Relaxed surfaces of MgCr3N4 (Pm-3m)

Miller indices refer to the conventional cell with roughly a = 4.2 Å. A slab's termination, or an adsorbate's site, needn't be the most stable one. Unless it was free, the lattice is the bulk crystal's, which may come from another functional.

A (100) slab (18 Cr, 6 Mg and 24 N atoms), relaxed in r2SCAN with the first 16 atoms held:
48
Lattice="5.8104 0 0 0 5.9189 0 0 0 24.6842" pbc="T T F"
Cr 2.796 0 11.306
Mg 5.701 0 11.306
N 1.343 1.48 11.306
N 4.248 1.48 11.306
Mg 2.796 2.959 11.306
Cr 5.701 2.959 11.306
N 1.343 4.439 11.306
N 4.248 4.439 11.306
N 2.741 0 13.378
N 5.646 0 13.378
Cr 1.288 1.48 13.378
Cr 4.194 1.48 13.378
N 2.741 2.959 13.378
N 5.646 2.959 13.378
Cr 1.288 4.439 13.378
Cr 4.194 4.439 13.378
Mg 5.809 0 7.077
Mg 2.903 2.959 7.077
Cr 2.912 0 7.248
N 1.454 1.473 7.205
N 4.359 1.487 7.205
Cr 0.007 2.959 7.248
N 1.454 4.446 7.205
N 4.359 4.432 7.205
N 2.827 0 9.194
N 5.728 0 9.222
Cr 1.429 1.49 9.226
Cr 4.334 1.469 9.226
N 2.823 2.959 9.222
N 5.732 2.959 9.194
Cr 1.429 4.429 9.226
Cr 4.334 4.45 9.226
Cr 2.66 0 15.449
Cr 5.565 2.959 15.449
Mg 5.598 0 15.455
N 1.258 1.469 15.52
N 4.163 1.49 15.52
Mg 2.692 2.959 15.455
N 1.258 4.449 15.52
N 4.163 4.429 15.52
Cr 1.146 1.47 17.439
Cr 4.051 1.49 17.439
Cr 1.146 4.449 17.439
Cr 4.051 4.429 17.439
N 2.681 0 17.516
N 5.586 2.959 17.516
N 5.629 0 17.645
N 2.724 2.959 17.645

A (310) slab (48 Cr, 16 Mg and 64 N atoms, net moment 1.6 μB), relaxed in r2SCAN with the first 48 atoms held:
128
Lattice="8.2942 0 0 0.3067 13.0378 0 0 0 24.2083" pbc="T T F"
Cr 2.112 5.996 10.456
N 4.185 5.996 10.456
Cr 6.259 5.996 10.456
N 8.333 5.996 10.456
Cr 2.265 12.515 10.456
N 4.339 12.515 10.456
Cr 6.412 12.515 10.456
N 8.486 12.515 10.456
N 1.997 1.443 11.115
Mg 4.07 1.443 11.115
N 6.144 1.443 11.115
Mg 8.218 1.443 11.115
N 2.15 7.962 11.115
Cr 4.224 7.962 11.115
N 6.297 7.962 11.115
Cr 8.371 7.962 11.115
Cr 2.035 3.408 11.775
N 4.109 3.408 11.775
Cr 6.182 3.408 11.775
N 8.256 3.408 11.775
Cr 2.189 9.927 11.775
N 4.262 9.927 11.775
Cr 6.336 9.927 11.775
N 8.409 9.927 11.775
N 2.074 5.374 12.434
Mg 4.147 5.374 12.434
N 6.221 5.374 12.434
Mg 8.294 5.374 12.434
N 2.227 11.893 12.434
Cr 4.3 11.893 12.434
N 6.374 11.893 12.434
Cr 8.448 11.893 12.434
Cr 1.959 0.821 13.093
N 4.032 0.821 13.093
Cr 6.106 0.821 13.093
N 8.179 0.821 13.093
Cr 2.112 7.34 13.093
N 4.185 7.34 13.093
Cr 6.259 7.34 13.093
N 8.333 7.34 13.093
N 1.997 2.786 13.752
Cr 4.07 2.786 13.752
N 6.144 2.786 13.752
Cr 8.218 2.786 13.752
N 2.15 9.305 13.752
Mg 4.224 9.305 13.752
N 6.297 9.305 13.752
Mg 8.371 9.305 13.752
Mg 4.152 2.887 7.081
Mg 8.3 2.887 7.081
N 2.051 3.091 7.145
N 6.198 3.09 7.147
N 2.18 9.53 7.19
N 6.326 9.53 7.19
Cr 4.292 9.538 7.295
Cr 8.439 9.539 7.293
N 4.317 11.313 7.801
N 8.464 11.313 7.8
N 4.076 4.695 7.926
N 8.223 4.696 7.925
Cr 2.307 4.643 8.047
Cr 6.455 4.642 8.048
Cr 2.255 11.206 8.066
Cr 6.402 11.206 8.065
N 2.114 6.526 8.428
N 6.261 6.526 8.43
Mg 4.211 6.612 8.433
Mg 8.358 6.613 8.433
N 2 0.098 8.494
N 6.147 0.098 8.493
Cr 4.088 0.075 8.639
Cr 8.235 0.076 8.637
N 4.12 2.029 9.016
N 8.267 2.031 9.017
Cr 2.166 8.509 9.002
Cr 6.315 8.509 9.004
N 4.228 8.597 8.963
N 8.375 8.598 8.959
Cr 2.043 2.039 9.058
Cr 6.191 2.039 9.057
N 2.047 4.023 9.793
Cr 4.168 4.023 9.85
N 6.194 4.022 9.795
Cr 8.316 4.023 9.85
N 2.213 10.541 9.791
Mg 4.289 10.522 9.847
N 6.36 10.542 9.791
Mg 8.437 10.522 9.847
Cr 6.192 4.77 14.32
Cr 2.04 4.798 14.377
N 4.112 4.784 14.449
N 8.263 4.76 14.42
Cr 2.184 11.32 14.361
N 4.291 11.287 14.432
Cr 6.327 11.317 14.361
N 8.439 11.285 14.431
N 6.228 6.71 15.113
Cr 8.257 6.739 15.116
Cr 4.148 6.759 15.116
Mg 3.994 0.266 15.219
Mg 8.141 0.252 15.21
N 2.079 6.729 15.205
N 1.925 0.188 15.266
N 6.066 0.181 15.263
Cr 6.072 2.268 15.636
Cr 2.131 8.761 15.622
Cr 6.275 8.76 15.633
N 4.019 2.242 15.722
N 8.155 2.207 15.676
Cr 1.962 2.291 15.659
N 4.195 8.719 15.822
N 8.346 8.717 15.825
Cr 4.236 10.634 16.177
Cr 8.39 10.632 16.179
N 6.153 4.112 16.343
N 2.175 10.61 16.272
N 6.321 10.605 16.273
Mg 8.205 4.031 16.434
Mg 4.057 4.132 16.482
N 1.994 4.201 16.46
Cr 6.17 5.832 16.813
Cr 1.645 5.949 16.93
Cr 2.18 12.319 16.973
Cr 6.326 12.316 16.981
N 8.116 6.065 17.085
N 4.569 6.153 17.19
N 4.307 12.18 17.199
N 8.46 12.179 17.2

A (210) slab (36 Cr, 12 Mg and 48 N atoms, net moment 2.7 μB), relaxed in r2SCAN with the first 32 atoms held:
96
Lattice="8.2942 0 0 -3.9171 9.2015 0 0 0 24.5947" pbc="T T F"
N 1.997 0.106 10.896
Mg 4.07 0.106 10.896
N 6.144 0.106 10.896
Mg 8.218 0.106 10.896
N 0.038 4.706 10.896
Cr 2.112 4.706 10.896
N 4.185 4.706 10.896
Cr 6.259 4.706 10.896
N -0.038 1.956 11.83
Cr 2.035 1.956 11.83
N 4.109 1.956 11.83
Cr 6.182 1.956 11.83
N -1.997 6.557 11.83
Cr 0.077 6.557 11.83
N 2.15 6.557 11.83
Cr 4.224 6.557 11.83
Mg 0 3.807 12.764
N 2.074 3.807 12.764
Mg 4.147 3.807 12.764
N 6.221 3.807 12.764
Cr -1.959 8.408 12.764
N 0.115 8.408 12.764
Cr 2.189 8.408 12.764
N 4.262 8.408 12.764
Cr -0.077 1.057 13.698
N 1.997 1.057 13.698
Cr 4.07 1.057 13.698
N 6.144 1.057 13.698
Cr -2.035 5.658 13.698
N 0.038 5.658 13.698
Cr 2.112 5.658 13.698
N 4.185 5.658 13.698
Mg 0.022 2.007 7.069
Mg 4.171 2.007 7.069
N 2.063 2.208 7.137
N 6.21 2.2 7.138
N 0.064 6.925 7.079
N 4.212 6.925 7.08
Cr -1.967 6.758 7.264
Cr 2.179 6.759 7.262
N -0.071 3.725 8.147
N 4.076 3.725 8.148
Cr 2.344 3.602 8.199
Cr 6.49 3.602 8.199
N -1.936 8.369 8.198
N 2.211 8.369 8.198
Cr 0.179 8.282 8.316
Cr 4.326 8.281 8.318
N -2.018 5.575 8.812
N 2.13 5.574 8.807
N -0.022 0.964 8.886
N 4.123 0.965 8.887
Mg 0.074 5.592 8.912
Mg 4.221 5.592 8.913
Cr 2.036 0.997 8.979
Cr 6.183 1 8.975
N 2.061 2.871 9.91
N 6.208 2.87 9.914
N 0.087 7.446 9.945
N 4.233 7.445 9.949
Cr 0.022 2.861 10.021
Cr 4.169 2.861 10.021
Cr -1.953 7.478 10.012
Cr 2.192 7.479 10.011
Cr 2.047 2.907 14.617
Cr 6.203 2.887 14.553
Mg 0.081 7.521 14.606
Mg 4.235 7.513 14.582
N -0.028 2.899 14.651
N 4.114 2.911 14.675
N -1.987 7.492 14.677
N 2.152 7.492 14.669
Cr 6.096 0.209 15.646
Cr -0.026 4.739 15.568
N 6.23 4.728 15.585
Cr 4.157 4.759 15.557
N 8.183 0.121 15.684
Cr 1.965 0.206 15.703
N 4.046 0.171 15.738
N 2.077 4.739 15.673
N 6.174 2.039 16.441
Cr -1.958 6.655 16.403
Cr 2.157 6.706 16.411
Mg -0.068 1.966 16.53
N 2.011 2.116 16.593
Mg 4.074 2.082 16.598
N 4.184 6.545 16.553
N 0.039 6.592 16.588
Cr 6.196 3.669 17.168
Cr 4.212 8.182 17.212
Cr 1.655 3.782 17.292
Cr 0.129 8.268 17.294
N 2.18 8.348 17.395
N -2.131 8.352 17.369
N -0.173 3.86 17.475
N 4.594 3.927 17.594

A (211) slab (42 Cr, 14 Mg and 56 N atoms, net moment 0.7 μB), relaxed in r2SCAN with the first 56 atoms held:
112
Lattice="5.8104 0 0 0.2189 14.4526 0 0 0 27.9024" pbc="T T F"
N 2.85 1.235 11.404
N 5.756 1.235 11.404
Cr 2.905 4.848 11.404
Mg 5.81 4.848 11.404
N 2.96 8.461 11.404
N 5.865 8.461 11.404
Cr 3.015 12.074 11.404
Mg 5.92 12.074 11.404
Cr 1.398 2.447 12.253
Cr 4.303 2.447 12.253
N 1.453 6.06 12.253
N 4.358 6.06 12.253
Cr 1.507 9.673 12.253
Cr 4.413 9.673 12.253
N 1.562 13.286 12.253
N 4.467 13.286 12.253
Mg 2.796 0.046 13.102
Cr 5.701 0.046 13.102
N 2.85 3.659 13.102
N 5.756 3.659 13.102
Mg 2.905 7.272 13.102
Cr 5.81 7.272 13.102
N 2.96 10.885 13.102
N 5.865 10.885 13.102
N 1.343 1.258 13.951
N 4.248 1.258 13.951
Cr 1.398 4.871 13.951
Cr 4.303 4.871 13.951
N 1.453 8.484 13.951
N 4.358 8.484 13.951
Cr 1.507 12.097 13.951
Cr 4.413 12.097 13.951
Cr 2.796 2.47 14.8
Mg 5.701 2.47 14.8
N 2.85 6.083 14.8
N 5.756 6.083 14.8
Cr 2.905 9.696 14.8
Mg 5.81 9.696 14.8
N 2.96 13.309 14.8
N 5.865 13.309 14.8
Cr 1.288 0.068 15.649
Cr 4.194 0.068 15.649
N 1.343 3.682 15.649
N 4.248 3.682 15.649
Cr 1.398 7.295 15.649
Cr 4.303 7.295 15.649
N 1.453 10.908 15.649
N 4.358 10.908 15.649
N 2.741 1.28 16.498
N 5.646 1.28 16.498
Mg 2.796 4.894 16.498
Cr 5.701 4.894 16.498
N 2.85 8.507 16.498
N 5.756 8.507 16.498
Mg 2.905 12.12 16.498
Cr 5.81 12.12 16.498
N 2.091 13.541 7.265
Mg 0.028 0.122 7.823
N 2.941 4.359 8.019
N 5.961 10.992 8.106
Cr 2.611 0.081 8.386
N 4.162 0.983 8.531
N 1.362 1.258 8.879
Cr 1.489 12.149 8.856
N 4.7 8.575 9.02
Cr 4.579 12.118 8.972
Cr 1.622 4.967 9.098
Cr 4.263 4.969 9.09
Mg 2.943 2.511 9.441
Cr 5.694 9.864 9.422
N 5.901 6.024 9.522
N 5.942 13.329 9.602
Mg 2.987 9.584 9.691
N 3.07 13.274 9.737
Cr 0.079 2.396 9.801
N 2.943 6.12 9.851
N 1.453 3.649 10.437
N 4.399 3.625 10.42
N 1.536 10.837 10.415
N 4.432 10.907 10.446
Cr 4.471 7.294 10.485
Cr 1.405 0.047 10.621
Cr 4.288 0.037 10.616
Cr 1.455 7.217 10.705
Cr 4.385 9.81 17.231
Cr 4.192 2.464 17.265
N 1.333 6.101 17.346
Cr 1.404 9.704 17.336
Cr 1.294 2.471 17.355
N 4.368 13.303 17.44
N 1.458 13.292 17.493
N 4.201 6.213 17.645
Cr 2.652 7.314 17.895
Mg 5.637 0.087 18.234
N 5.667 3.635 18.18
N 2.918 10.828 18.221
N 5.761 10.94 18.248
Cr 2.679 0.086 18.289
Mg 5.8 7.334 18.432
N 2.697 3.799 18.454
Cr 1.16 4.88 18.73
Cr 4.148 12.08 18.783
Cr 1.55 11.977 18.882
N 4.134 1.267 18.962
N 1.865 8.257 18.974
N 1.205 1.396 19.225
Cr 4.322 4.815 19.177
Cr 5.412 2.349 19.566
N 3.119 12.966 19.774
N 0.334 5.7 19.881
Mg 2.794 2.405 20.039
N 4.663 3.276 20.708
